Relaxed surfaces of Sr2CuZn (P63/mmc)

Miller indices refer to the conventional cell with roughly a = 4.4 Å, c = 15.3 Å. A slab's termination, or an adsorbate's site, needn't be the most stable one. Unless it was free, the lattice is the bulk crystal's, which may come from another functional.

A (0001) slab (2 Cu, 4 Sr and 2 Zn atoms), relaxed in r2SCAN+rVV10:
8
Lattice="4.3431 0 0 -2.1716 3.7613 0 0 0 27.4135" pbc="T T F"
Sr 2.172 1.254 7.813
Cu 0 0 9.762
Zn 0 2.508 9.794
Sr 2.172 1.254 11.836
Sr 0 2.508 15.578
Zn 2.172 1.254 17.62
Cu 0 0 17.651
Sr 0 2.508 19.6

A (11-20) slab (10 Cu, 20 Sr and 10 Zn atoms), relaxed in r2SCAN+rVV10:
40
Lattice="7.5225 0 0 0 15.794 0 0 0 24.0863" pbc="T T F"
Sr 5.193 1.923 7.728
Sr 5.193 5.974 7.728
Sr 2.33 9.82 7.728
Sr 2.33 13.871 7.728
Zn 2.593 3.948 7.756
Zn 4.93 11.845 7.756
Cu 0.171 3.948 7.916
Cu 7.352 11.845 7.916
Sr 1.377 1.873 9.892
Cu 3.901 3.948 9.854
Zn 6.365 3.948 9.912
Sr 1.377 6.023 9.892
Sr 6.146 9.77 9.892
Zn 1.158 11.845 9.912
Cu 3.622 11.845 9.854
Sr 6.146 13.92 9.892
Sr 5.121 1.868 12.043
Cu 0.11 3.948 12.043
Zn 2.631 3.948 12.043
Sr 5.121 6.029 12.043
Sr 2.402 9.765 12.043
Zn 4.892 11.845 12.043
Cu 7.413 11.845 12.043
Sr 2.402 13.926 12.043
Sr 1.377 1.873 14.194
Cu 3.901 3.948 14.233
Zn 6.365 3.948 14.174
Sr 1.377 6.023 14.194
Sr 6.146 9.77 14.194
Zn 1.158 11.845 14.174
Cu 3.622 11.845 14.233
Sr 6.146 13.92 14.194
Cu 0.171 3.948 16.17
Cu 7.352 11.845 16.17
Zn 2.593 3.948 16.33
Zn 4.93 11.845 16.33
Sr 5.193 1.923 16.358
Sr 5.193 5.974 16.358
Sr 2.33 9.82 16.358
Sr 2.33 13.871 16.358

A (11-25) slab (12 Cu, 24 Sr and 12 Zn atoms), relaxed in r2SCAN+rVV10:
48
Lattice="7.5225 0 0 3.7613 19.1662 0 0 0 29.3637" pbc="T T F"
Sr 2.586 7.886 8.022
Zn 5.175 9.477 9.143
Cu 7.6 9.342 9.261
Sr 6.406 6.559 9.798
Sr 2.524 11.178 10.186
Sr 8.655 15.746 10.16
Cu 3.892 8.216 10.838
Zn 8.93 8.19 10.911
Zn 6.031 17.462 11.163
Cu 3.605 17.391 11.287
Sr 2.699 5.305 11.634
Sr 4.836 14.568 11.936
Sr 6.389 10.007 12.042
Sr 4.848 0.116 12.178
Zn 5.19 7.033 12.69
Cu 7.696 6.985 12.718
Cu 7.339 16.387 12.942
Zn 9.821 16.358 13.01
Sr 6.481 4.123 13.506
Sr 2.664 8.794 13.797
Sr 8.62 13.46 13.765
Sr 4.778 18.178 14.047
Zn 1.45 5.85 14.544
Cu 3.953 5.864 14.508
Zn 6.072 15.259 14.82
Cu 3.57 15.245 14.856
Sr 2.744 2.931 15.317
Sr 6.425 7.649 15.598
Sr 4.858 12.316 15.567
Sr 8.564 16.986 15.857
Cu 7.706 4.723 16.421
Zn 5.224 4.752 16.353
Cu 7.349 14.124 16.646
Zn 9.855 14.076 16.674
Sr 6.436 1.827 17.186
Sr 8.656 11.103 17.322
Sr 2.686 6.542 17.428
Sr 4.824 15.805 17.729
Cu 3.917 3.718 18.077
Zn 1.492 3.647 18.201
Cu 3.63 12.893 18.526
Zn 6.115 12.92 18.453
Sr 6.39 5.364 19.204
Sr 4.998 9.932 19.178
Sr 8.639 14.55 19.566
Cu 7.445 11.768 20.103
Zn 2.347 11.632 20.221
Sr 4.937 13.224 21.342

A (1 0 -1 12) slab (18 Cu, 36 Sr and 18 Zn atoms), relaxed in r2SCAN+rVV10:
72
Lattice="4.3431 0 0 0 47.8187 0 0 0 31.2944" pbc="T T F"
Sr 0 47.656 8.723
Sr 2.172 43.912 9.319
Sr 0 40.14 9.871
Sr 2.172 36.332 10.422
Zn 2.172 1.368 10.493
Cu 0 2.426 10.473
Cu 2.172 46.704 10.814
Zn 0 45.472 11.076
Sr 0 32.45 11.164
Cu 0 42.95 11.441
Zn 2.172 41.694 11.641
Sr 2.172 4.29 11.685
Cu 2.172 39.171 11.973
Sr 0 11.986 12.17
Zn 0 37.922 12.168
Sr 2.172 28.612 12.315
Cu 0 35.415 12.522
Sr 0 0.471 12.75
Zn 2.172 34.175 12.766
Zn 0 15.052 12.897
Cu 2.172 31.701 13.322
Sr 2.172 44.504 13.292
Cu 2.172 14.011 13.4
Zn 0 30.487 13.687
Sr 2.172 8.615 13.804
Sr 2.172 17.185 13.84
Sr 0 24.962 13.868
Sr 0 40.734 13.851
Sr 2.172 37.023 14.391
Zn 2.172 11.769 14.513
Cu 0 28.096 14.574
Sr 0 33.427 15.027
Cu 0 10.645 15.1
Zn 2.172 26.927 15.083
Sr 0 5.281 15.271
Sr 2.172 21.418 15.519
Sr 0 13.867 15.775
Sr 2.172 30.004 16.023
Zn 0 8.358 16.211
Cu 2.172 24.639 16.195
Sr 2.172 1.857 16.268
Cu 2.172 7.189 16.72
Zn 0 23.515 16.781
Sr 0 46.08 16.903
Sr 2.172 10.322 17.427
Sr 2.172 42.369 17.443
Sr 0 18.099 17.455
Sr 0 26.669 17.49
Zn 2.172 4.798 17.607
Cu 0 21.274 17.894
Cu 0 3.584 17.972
Sr 0 38.599 18.003
Zn 2.172 20.233 18.397
Zn 0 1.109 18.528
Sr 2.172 34.814 18.544
Cu 2.172 47.688 18.772
Sr 0 6.672 18.98
Sr 2.172 23.299 19.124
Zn 2.172 45.181 19.126
Cu 0 43.932 19.321
Sr 0 30.994 19.609
Zn 0 41.409 19.653
Cu 2.172 40.154 19.853
Sr 2.172 2.835 20.131
Zn 2.172 37.631 20.219
Cu 0 36.399 20.48
Cu 2.172 32.859 20.821
Zn 0 33.916 20.802
Sr 0 46.772 20.872
Sr 2.172 42.963 21.424
Sr 0 39.191 21.975
Sr 2.172 35.447 22.572

A (1 0 -1 12) slab (28 Cu, 56 Sr and 28 Zn atoms), relaxed in r2SCAN+rVV10:
112
Lattice="4.3431 0 0 0 47.8187 0 0 0 37.5059" pbc="T T F"
Sr 0 46.525 8.004
Sr 2.172 42.882 9.178
Cu 0 1.534 9.38
Zn 2.172 0.482 9.534
Cu 2.172 45.878 10.192
Sr 2.172 3.508 10.443
Sr 0 39.272 10.403
Zn 0 44.698 10.642
Sr 0 12.602 10.923
Cu 0 42.288 11.439
Sr 2.172 35.675 11.604
Zn 2.172 41.092 11.864
Sr 0 47.709 11.872
Zn 0 15.562 12.109
Sr 2.172 8.972 12.235
Cu 2.172 14.445 12.419
Cu 2.172 38.682 12.659
Sr 0 32.069 12.762
Sr 2.172 44.118 12.996
Zn 0 37.493 13.082
Zn 2.172 12.053 13.167
Sr 2.172 17.474 13.495
Cu 0 10.879 13.609
Sr 0 5.503 13.685
Sr 2.172 28.452 13.894
Cu 0 35.08 13.851
Sr 0 40.535 14.224
Zn 2.172 33.882 14.264
Zn 0 8.567 14.587
Sr 0 13.941 14.768
Sr 2.172 2.068 14.982
Sr 0 24.814 15.029
Cu 2.172 31.459 15.003
Cu 2.172 7.41 15.063
Zn 0 30.258 15.404
Sr 2.172 36.927 15.426
Zn 2.172 5.097 16.031
Sr 2.172 10.457 16.026
Cu 0 27.831 16.13
Sr 2.172 21.151 16.19
Sr 0 46.373 16.233
Cu 0 3.931 16.471
Zn 2.172 26.629 16.529
Sr 0 33.293 16.597
Zn 0 1.586 17.332
Cu 2.172 24.21 17.268
Sr 0 17.6 17.39
Sr 0 6.996 17.463
Sr 2.172 42.841 17.457
Zn 0 23.023 17.685
Sr 2.172 29.664 17.734
Cu 2.172 0.421 17.754
Cu 0 20.652 18.51
Sr 0 39.29 18.636
Zn 2.172 45.882 18.584
Sr 2.172 14.06 18.691
Sr 2.172 3.473 18.815
Zn 2.172 19.47 18.922
Sr 0 26.062 18.869
Cu 0 44.7 18.996
Cu 2.172 17.112 19.752
Sr 2.172 35.689 19.772
Zn 0 42.33 19.821
Sr 0 10.538 20.043
Sr 2.172 22.511 20.049
Sr 0 47.752 20.116
Zn 0 15.948 20.174
Cu 2.172 41.142 20.238
Sr 0 32.06 20.909
Cu 0 13.602 21.035
Zn 2.172 38.723 20.977
Sr 0 18.98 21.273
Sr 2.172 44.202 21.316
Cu 0 37.522 21.376
Sr 2.172 7.076 21.48
Zn 2.172 12.437 21.475
Sr 2.172 28.425 22.08
Zn 0 35.094 22.102
Cu 2.172 10.123 22.443
Sr 2.172 15.465 22.524
Cu 2.172 33.893 22.503
Sr 0 40.538 22.477
Sr 0 3.592 22.738
Zn 0 8.967 22.919
Zn 2.172 31.47 23.242
Sr 0 24.817 23.282
Sr 2.172 36.901 23.611
Cu 0 30.272 23.655
Sr 0 12.031 23.821
Cu 0 6.655 23.897
Sr 2.172 0.059 24.011
Zn 2.172 5.481 24.339
Zn 0 27.859 24.424
Sr 2.172 21.235 24.51
Sr 0 33.283 24.743
Cu 2.172 26.67 24.847
Cu 2.172 3.089 25.087
Sr 2.172 8.561 25.271
Zn 0 1.972 25.397
Sr 0 17.644 25.634
Zn 2.172 24.26 25.642
Sr 2.172 29.678 25.902
Cu 0 23.065 26.067
Sr 0 4.931 26.583
Zn 0 20.654 26.864
Sr 2.172 14.025 27.063
Sr 0 26.081 27.103
Cu 2.172 19.475 27.314
Zn 2.172 17.052 27.972
Cu 0 16 28.126
Sr 2.172 22.47 28.328
Sr 0 18.827 29.502

A (11-26) slab (14 Cu, 28 Sr and 14 Zn atoms), relaxed in r2SCAN+rVV10:
56
Lattice="7.5225 0 0 0 20.4747 0 0 0 29.7454" pbc="T T F"
Sr 2.538 7.806 7.758
Zn 5.139 9.223 9.069
Cu 0.036 9.093 9.181
Sr 6.35 6.265 9.363
Sr 4.945 16.358 9.456
Sr 2.514 10.779 10.338
Cu 3.837 7.785 10.599
Zn 1.363 7.752 10.674
Zn 2.372 17.915 10.674
Cu 7.474 17.788 10.781
Sr 2.616 4.806 11.016
Sr 1.152 14.973 11.13
Sr 5.014 19.556 11.861
Sr 6.34 9.364 12.031
Cu 0.1 6.312 12.299
Zn 5.111 6.345 12.298
Cu 3.683 16.601 12.295
Zn 6.153 16.57 12.366
Sr 6.365 3.397 12.758
Sr 4.915 13.619 12.798
Sr 2.603 7.951 13.631
Sr 1.19 18.22 13.644
Cu 3.845 4.947 13.971
Zn 1.364 4.952 13.975
Zn 2.419 15.245 14.052
Cu 7.421 15.23 14.073
Sr 2.613 1.983 14.443
Sr 1.175 12.282 14.473
Sr 6.348 6.557 15.272
Sr 4.91 16.856 15.302
Cu 0.102 3.609 15.673
Zn 5.104 3.594 15.694
Cu 3.677 13.892 15.774
Zn 6.159 13.887 15.77
Sr 6.332 0.619 16.101
Sr 4.919 10.888 16.114
Sr 2.608 5.22 16.948
Sr 1.158 15.442 16.987
Zn 1.37 2.269 17.38
Zn 2.412 12.494 17.447
Cu 7.422 12.527 17.447
Cu 3.839 2.238 17.45
Sr 1.182 9.475 17.715
Sr 2.508 19.758 17.884
Sr 6.37 3.866 18.615
Sr 4.907 14.033 18.73
Cu 0.049 1.051 18.965
Zn 5.151 0.924 19.072
Cu 3.686 11.054 19.147
Zn 6.16 11.087 19.072
Sr 5.009 8.06 19.408
Sr 2.577 2.481 20.29
Sr 1.173 12.574 20.383
Cu 7.487 9.746 20.564
Zn 2.383 9.616 20.677
Sr 4.984 11.033 21.987

A (10-19) slab (14 Cu, 28 Sr and 14 Zn atoms), relaxed in r2SCAN+rVV10:
56
Lattice="4.3431 0 0 2.1716 37.3546 0 0 0 28.4073" pbc="T T F"
Sr 2.174 3.253 7.82
Zn 2.173 6.239 8.888
Sr 4.343 19.131 9.042
Cu 4.345 5.156 9.249
Sr 2.174 37.074 9.244
Zn 4.346 2.809 10.091
Sr 4.346 8.211 10.15
Cu 4.343 22.105 10.178
Zn 2.172 21.061 10.405
Cu 2.174 1.623 10.565
Sr 2.169 15.572 10.625
Sr 4.346 33.496 10.786
Sr 2.172 24.145 11.153
Cu 2.171 18.697 11.265
Zn 4.346 36.631 11.548
Sr 2.174 4.742 11.631
Zn 4.342 17.561 11.824
Cu 2.174 35.451 12.021
Sr 4.34 12.101 12.38
Sr 2.175 29.95 12.478
Sr 4.344 20.677 12.786
Sr 4.346 1.228 12.939
Cu 4.341 15.275 12.946
Zn 2.175 33.122 13.086
Zn 2.168 14.151 13.554
Cu 4.347 31.98 13.63
Sr 2.169 8.741 13.975
Sr 2.171 17.293 14.204
Sr 4.344 26.6 14.203
Sr 4.345 35.153 14.432
Cu 2.168 11.913 14.777
Zn 4.347 29.743 14.853
Zn 4.34 10.772 15.322
Sr 4.341 5.311 15.468
Cu 2.174 28.619 15.461
Sr 2.171 23.216 15.622
Sr 4.339 13.943 15.929
Sr 2.175 31.792 16.027
Cu 4.341 8.442 16.386
Zn 2.173 26.333 16.584
Sr 2.17 1.797 16.776
Zn 2.169 7.262 16.86
Cu 4.343 25.196 17.142
Sr 4.342 19.749 17.254
Sr 2.168 10.398 17.621
Cu 2.169 4.915 17.842
Sr 4.345 28.322 17.783
Zn 4.343 22.832 18.002
Cu 2.171 21.789 18.229
Zn 4.34 3.729 18.317
Sr 2.169 35.682 18.257
Cu 4.342 1.383 19.158
Sr 4.34 6.819 19.164
Sr 2.172 24.762 19.365
Zn 2.17 0.3 19.52
Sr 2.169 3.285 20.588

A (10-15) slab (10 Cu, 20 Sr and 10 Zn atoms), relaxed in r2SCAN+rVV10:
40
Lattice="4.3431 0 0 2.1716 24.5587 0 0 0 27.8977" pbc="T T F"
Sr 4.343 2.566 7.788
Zn 4.343 5.734 8.001
Cu 2.172 4.786 8.646
Sr 2.172 7.991 8.669
Sr 2.172 12.429 9.772
Cu 2.172 15.634 10.042
Zn 2.172 2.758 10.095
Sr 4.343 24.101 10.156
Sr 4.343 17.878 10.412
Zn 4.343 14.704 10.553
Cu 4.343 1.774 10.879
Sr 4.343 5.058 11.048
Cu 4.343 12.733 12.084
Sr 4.343 9.526 12.184
Zn 2.172 24.402 12.505
Sr 2.172 21.189 12.619
Zn 2.172 11.804 12.921
Sr 2.172 15.039 12.957
Sr 2.172 2.107 13.29
Cu 4.343 23.446 13.312
Sr 2.172 6.686 14.608
Cu 2.172 9.906 14.586
Sr 4.343 18.313 14.94
Zn 4.343 21.548 14.977
Sr 4.343 12.164 15.279
Zn 4.343 8.95 15.392
Sr 2.172 23.826 15.713
Cu 2.172 20.62 15.814
Sr 4.343 3.735 16.849
Cu 4.343 7.019 17.018
Zn 2.172 18.649 17.345
Sr 2.172 15.474 17.486
Sr 2.172 9.252 17.742
Zn 2.172 6.035 17.803
Cu 4.343 17.718 17.856
Sr 4.343 20.923 18.126
Sr 2.172 0.802 19.229
Cu 2.172 4.008 19.252
Zn 4.343 3.06 19.897
Sr 4.343 6.227 20.11

A (1 0 -1 10) slab (16 Cu, 32 Sr and 16 Zn atoms), relaxed in r2SCAN+rVV10:
64
Lattice="4.3431 0 0 0 40.7941 0 0 0 31.8161" pbc="T T F"
Sr 0 40.632 8.468
Sr 2.172 36.959 9.387
Cu 0 2.563 9.989
Zn 2.172 1.514 10.101
Sr 0 33.254 10.27
Cu 2.172 39.866 10.639
Sr 2.172 4.525 11.043
Zn 0 38.666 11.006
Sr 2.172 29.508 11.163
Cu 0 36.188 11.591
Zn 2.172 34.958 11.898
Sr 0 25.726 12.233
Sr 0 0.821 12.432
Cu 2.172 32.478 12.45
Sr 2.172 8.922 12.715
Zn 0 31.253 12.758
Zn 2.172 12.044 13.264
Cu 0 28.79 13.339
Sr 2.172 37.898 13.302
Sr 2.172 22.006 13.729
Zn 2.172 27.581 13.691
Cu 0 11.073 13.849
Sr 0 14.241 14.104
Sr 0 34.203 14.186
Sr 0 5.83 14.516
Cu 2.172 25.162 14.46
Zn 0 23.984 14.92
Zn 0 8.954 15.138
Sr 2.172 30.562 15.052
Sr 0 18.475 15.576
Sr 2.172 2.529 15.805
Cu 2.172 7.875 15.79
Cu 0 21.694 16.026
Sr 0 27.04 16.011
Sr 2.172 11.095 16.24
Zn 2.172 20.616 16.679
Sr 0 39.802 16.764
Zn 2.172 5.585 16.896
Sr 2.172 23.74 17.3
Cu 0 4.407 17.356
Sr 2.172 36.161 17.631
Sr 2.172 15.328 17.712
Cu 2.172 18.496 17.967
Zn 0 1.988 18.125
Sr 0 7.564 18.087
Cu 2.172 0.78 18.477
Sr 0 32.466 18.514
Zn 0 17.526 18.552
Sr 0 20.647 19.101
Zn 2.172 39.11 19.058
Sr 2.172 28.748 19.384
Cu 0 37.885 19.366
Sr 2.172 3.844 19.583
Zn 0 35.405 19.918
Cu 2.172 34.175 20.225
Sr 0 0.061 20.653
Sr 0 25.044 20.773
Zn 2.172 31.698 20.81
Cu 0 30.497 21.177
Sr 2.172 37.11 21.546
Zn 0 28.055 21.715
Cu 2.172 27.007 21.827
Sr 0 33.404 22.429
Sr 2.172 29.732 23.348

A (1 0 -1 10) slab (24 Cu, 48 Sr and 24 Zn atoms), relaxed in r2SCAN+rVV10:
96
Lattice="4.3431 0 0 0 40.7941 0 0 0 37.641" pbc="T T F"
Sr 0 39.688 7.947
Cu 0 1.8 9.153
Sr 2.172 36.122 9.344
Zn 2.172 0.76 9.368
Sr 2.172 3.844 10.079
Cu 2.172 39.174 10.173
Zn 0 38.024 10.692
Sr 0 32.59 10.784
Sr 2.172 9.314 11.55
Cu 0 35.663 11.637
Sr 0 0.307 11.737
Zn 2.172 34.494 12.131
Sr 2.172 29.065 12.189
Zn 2.172 12.411 12.469
Cu 0 11.355 12.878
Cu 2.172 32.132 13.069
Sr 2.172 37.582 13.079
Sr 0 5.984 13.199
Sr 0 25.526 13.541
Zn 0 30.968 13.56
Sr 0 14.446 13.733
Zn 0 9.092 13.881
Cu 2.172 7.976 14.452
Cu 0 28.596 14.461
Sr 0 34.075 14.522
Sr 2.172 2.624 14.712
Sr 2.172 21.96 14.864
Zn 2.172 27.419 14.941
Sr 2.172 11.089 15.29
Zn 2.172 5.72 15.559
Cu 2.172 25.035 15.807
Sr 2.172 30.529 15.93
Cu 0 4.573 16.069
Sr 0 18.35 16.228
Sr 0 39.985 16.191
Zn 0 23.856 16.267
Sr 0 7.69 16.855
Zn 0 2.277 17.089
Cu 0 21.476 17.13
Sr 0 26.96 17.298
Cu 2.172 1.146 17.585
Zn 2.172 20.315 17.607
Sr 2.172 36.542 17.64
Sr 2.172 14.88 17.663
Sr 2.172 4.254 18.439
Cu 2.172 18.001 18.579
Sr 2.172 23.418 18.633
Zn 2.172 39.644 18.57
Sr 0 33.074 19.008
Zn 0 16.847 19.071
Cu 0 38.491 19.062
Sr 0 11.444 19.202
Sr 0 0.818 19.978
Sr 0 19.949 20.001
Zn 0 36.177 20.034
Cu 0 14.552 20.056
Sr 2.172 29.531 20.343
Cu 2.172 35.016 20.511
Zn 2.172 13.42 20.552
Sr 2.172 8.008 20.786
Zn 2.172 32.636 21.374
Sr 2.172 38.142 21.413
Sr 2.172 16.507 21.45
Cu 2.172 11.124 21.572
Sr 0 25.963 21.711
Cu 0 31.457 21.834
Zn 0 9.978 22.082
Sr 0 4.608 22.351
Zn 0 29.073 22.7
Sr 0 34.532 22.777
Sr 0 13.073 22.929
Sr 2.172 22.417 23.119
Cu 0 7.722 23.189
Cu 2.172 27.895 23.18
Zn 2.172 6.605 23.76
Sr 2.172 1.252 23.908
Zn 2.172 25.524 24.081
Sr 2.172 30.965 24.1
Sr 2.172 9.714 24.442
Sr 0 18.91 24.562
Cu 0 24.359 24.572
Cu 2.172 4.342 24.763
Zn 0 3.287 25.172
Zn 0 21.998 25.51
Sr 0 27.426 25.452
Sr 2.172 15.391 25.904
Cu 2.172 20.829 26.004
Sr 0 6.383 26.091
Zn 2.172 18.468 26.949
Sr 2.172 23.902 26.857
Cu 0 17.317 27.468
Sr 0 11.854 27.562
Zn 0 14.938 28.273
Sr 0 20.369 28.297
Cu 2.172 13.898 28.488
Sr 2.172 16.804 29.694

A (10-16) slab (10 Cu, 20 Sr and 10 Zn atoms), relaxed in r2SCAN+rVV10:
40
Lattice="4.3431 0 0 0 27.5453 0 0 0 28.118" pbc="T T F"
Sr 2.172 4.793 7.793
Zn 2.172 7.914 8.342
Cu 0 6.909 8.883
Sr 0 10.079 9.246
Sr 0 1.55 9.798
Zn 0 4.739 10.102
Sr 0 14.359 10.692
Cu 2.172 3.655 10.772
Cu 0 17.533 11.132
Sr 2.172 6.91 11.302
Zn 2.172 16.572 11.601
Sr 2.172 19.734 11.681
Sr 2.172 25.831 11.958
Zn 2.172 1.511 12.143
Cu 0 0.45 12.816
Sr 2.172 11.322 12.855
Cu 2.172 14.526 13.036
Sr 0 3.687 13.181
Zn 0 13.541 13.802
Sr 0 16.775 13.993
Sr 0 22.719 14.125
Zn 0 25.953 14.316
Sr 0 8.262 14.937
Cu 2.172 24.968 15.082
Sr 2.172 0.626 15.263
Cu 0 11.499 15.302
Zn 2.172 10.438 15.975
Sr 2.172 13.663 16.16
Sr 2.172 19.76 16.437
Zn 2.172 22.922 16.518
Sr 2.172 5.039 16.816
Cu 0 21.961 16.986
Cu 2.172 8.293 17.346
Sr 0 25.135 17.426
Zn 0 7.21 18.016
Sr 0 10.399 18.32
Sr 0 1.87 18.872
Cu 0 5.04 19.235
Zn 2.172 4.035 19.776
Sr 2.172 7.156 20.325

A (10-16) slab (10 Cu, 20 Sr and 10 Zn atoms), relaxed in r2SCAN+rVV10:
40
Lattice="4.3431 0 0 0 27.5453 0 0 0 25.9614" pbc="T T F"
Sr 2.172 4.606 7.777
Zn 2.172 7.767 8.181
Sr 2.172 17.572 8.386
Cu 0 6.775 8.77
Cu 2.172 20.695 8.994
Sr 0 9.961 9.085
Zn 0 19.708 9.392
Sr 0 22.883 9.607
Sr 0 1.426 9.929
Zn 0 4.641 10.083
Sr 0 14.314 10.528
Cu 0 17.53 10.649
Cu 2.172 3.599 10.791
Sr 2.172 6.865 11.163
Zn 2.172 16.521 11.401
Sr 2.172 19.756 11.811
Sr 2.172 25.903 12.163
Zn 2.172 1.569 12.299
Sr 2.172 11.259 12.728
Cu 2.172 14.485 12.916
Cu 0 0.545 13.046
Sr 0 3.771 13.234
Zn 0 13.461 13.662
Sr 0 16.672 13.799
Sr 0 22.82 14.151
Zn 0 26.055 14.56
Sr 0 8.166 14.798
Cu 0 11.431 15.17
Cu 2.172 25.046 15.312
Sr 2.172 0.716 15.433
Zn 2.172 10.39 15.879
Sr 2.172 13.605 16.032
Sr 2.172 19.692 16.354
Zn 2.172 22.867 16.569
Sr 2.172 5.069 16.877
Cu 0 21.881 16.968
Cu 2.172 8.256 17.191
Sr 0 25.003 17.576
Zn 0 7.263 17.78
Sr 0 10.425 18.185

A (10-17) slab (12 Cu, 24 Sr and 12 Zn atoms), relaxed in r2SCAN+rVV10:
48
Lattice="4.3431 0 0 2.1716 30.7027 0 0 0 30.2167" pbc="T T F"
Sr 2.172 3.927 8.391
Zn 2.172 6.94 9.328
Cu 4.343 5.876 9.746
Sr 4.343 0.447 9.878
Sr 4.343 9.012 10.421
Zn 4.343 3.56 10.688
Cu 2.172 2.378 11.181
Sr 4.343 14.009 11.311
Sr 4.343 27.559 11.438
Cu 4.343 17.174 11.729
Sr 2.172 19.397 12.015
Sr 2.172 5.555 12.146
Zn 2.172 0.031 12.17
Zn 2.172 16.232 12.199
Cu 2.172 29.553 12.651
Sr 2.172 23.974 13.385
Sr 2.172 11.094 13.482
Sr 4.343 2.014 13.565
Cu 2.172 14.214 13.654
Zn 2.172 27.228 13.722
Cu 4.343 26.123 14.328
Zn 4.343 13.246 14.453
Sr 4.343 16.473 14.624
Sr 4.343 29.303 15.043
Sr 4.343 7.973 15.174
Sr 4.343 20.803 15.593
Zn 4.343 24.03 15.764
Cu 4.343 11.153 15.889
Zn 2.172 10.048 16.495
Cu 2.172 23.062 16.562
Sr 2.172 4.559 16.652
Sr 2.172 26.182 16.735
Sr 2.172 13.302 16.832
Cu 2.172 7.723 17.566
Zn 4.343 6.542 18.047
Zn 2.172 21.044 18.018
Sr 4.343 1.018 18.07
Sr 2.172 17.878 18.201
Cu 4.343 20.102 18.488
Sr 4.343 9.717 18.779
Sr 4.343 23.267 18.906
Cu 4.343 4.195 19.036
Zn 2.172 3.013 19.529
Sr 4.343 28.264 19.796
Sr 2.172 6.126 20.338
Cu 2.172 0.697 20.471
Zn 2.172 30.336 20.889
Sr 4.343 2.646 21.826

A (10-17) slab (18 Cu, 36 Sr and 18 Zn atoms), relaxed in r2SCAN+rVV10:
72
Lattice="4.3431 0 0 2.1716 30.7027 0 0 0 36.0213" pbc="T T F"
Sr 2.172 4.151 7.777
Zn 2.172 7.258 8.419
Cu 4.343 6.229 8.931
Sr 4.343 9.395 9.412
Sr 4.343 0.856 9.675
Zn 4.343 4.013 10.094
Cu 2.172 2.907 10.726
Sr 2.172 6.127 11.326
Sr 4.343 13.539 11.282
Sr 4.343 28.243 11.616
Zn 2.172 0.724 12.027
Cu 4.343 16.66 12.085
Zn 2.172 15.651 12.43
Cu 2.172 30.315 12.645
Sr 2.172 18.805 12.842
Sr 4.343 2.837 13.155
Sr 2.172 10.253 13.159
Cu 2.172 13.442 13.607
Sr 2.172 24.93 13.571
Zn 2.172 28.134 13.96
Zn 4.343 12.373 14.275
Cu 4.343 27.05 14.586
Sr 4.343 15.579 14.853
Sr 4.343 6.995 15.098
Sr 4.343 30.293 15.079
Sr 4.343 21.711 15.535
Cu 4.343 10.202 15.563
Zn 4.343 24.921 15.931
Zn 2.172 9.119 16.2
Cu 2.172 23.856 16.587
Sr 2.172 12.31 16.67
Sr 2.172 3.732 17.014
Sr 2.172 27.081 17.028
Sr 2.172 18.524 17.414
Cu 2.172 6.948 17.474
Zn 2.172 21.731 17.911
Zn 4.343 5.868 18.111
Cu 4.343 20.652 18.547
Sr 4.343 9.076 18.608
Sr 4.343 0.519 18.994
Sr 4.343 23.868 19.007
Cu 4.343 3.744 19.434
Sr 4.343 15.289 19.351
Zn 4.343 18.481 19.822
Zn 2.172 2.678 20.09
Sr 2.172 5.889 20.486
Cu 2.172 17.397 20.459
Sr 2.172 20.604 20.923
Sr 4.343 28.009 20.942
Sr 2.172 12.02 21.169
Cu 2.172 0.55 21.435
Zn 2.172 15.226 21.746
Zn 2.172 30.168 22.062
Cu 4.343 14.158 22.414
Sr 4.343 2.67 22.451
Sr 4.343 17.347 22.863
Sr 2.172 24.762 22.866
Sr 4.343 8.794 23.179
Cu 2.172 27.987 23.376
Zn 4.343 11.949 23.591
Cu 2.172 10.939 23.936
Zn 4.343 26.876 23.995
Sr 4.343 30.059 24.405
Sr 2.172 14.061 24.74
Sr 4.343 21.473 24.695
Cu 4.343 24.693 25.295
Zn 2.172 23.587 25.927
Sr 2.172 26.744 26.346
Sr 2.172 18.205 26.61
Cu 2.172 21.37 27.09
Zn 4.343 20.341 27.602
Sr 4.343 23.449 28.245

A (11-24) slab (12 Cu, 24 Sr and 12 Zn atoms), relaxed in r2SCAN+rVV10:
48
Lattice="7.5225 0 0 0 18.025 0 0 0 28.8004" pbc="T T F"
Sr 2.964 8.03 8.743
Sr 0.798 17.029 8.75
Zn 5.692 0.734 9.651
Zn 5.592 9.754 9.65
Cu 3.267 0.662 9.794
Cu 0.494 9.679 9.791
Sr 0.769 2.593 10.527
Sr 2.991 11.609 10.53
Sr 6.817 6.927 10.612
Sr 4.468 15.937 10.62
Cu 4.299 8.747 11.481
Cu 6.984 17.756 11.484
Zn 1.82 8.747 11.566
Zn 1.941 17.758 11.571
Sr 4.463 1.609 12.506
Sr 3.066 5.924 12.502
Sr 6.821 10.623 12.507
Sr 0.697 14.937 12.511
Zn 5.588 7.748 13.424
Zn 5.696 16.761 13.432
Cu 0.571 7.747 13.478
Cu 3.19 16.763 13.486
Sr 0.657 0.566 14.407
Sr 6.865 4.902 14.394
Sr 3.103 9.579 14.402
Sr 4.42 13.914 14.398
Cu 4.332 6.73 15.314
Cu 6.952 15.745 15.322
Zn 1.827 6.731 15.368
Zn 1.934 15.744 15.376
Sr 3.059 3.858 16.294
Sr 6.826 8.556 16.29
Sr 0.702 12.869 16.294
Sr 4.456 17.568 16.299
Zn 5.581 5.735 17.23
Zn 5.703 14.746 17.235
Cu 0.539 5.736 17.316
Cu 3.223 14.745 17.32
Sr 3.055 7.555 18.18
Sr 0.706 16.565 18.189
Sr 6.753 2.874 18.274
Sr 4.532 11.883 18.27
Cu 4.255 4.805 19.007
Cu 7.029 13.813 19.009
Zn 1.83 4.733 19.15
Zn 1.93 13.738 19.15
Sr 6.725 6.464 20.051
Sr 4.558 15.463 20.058
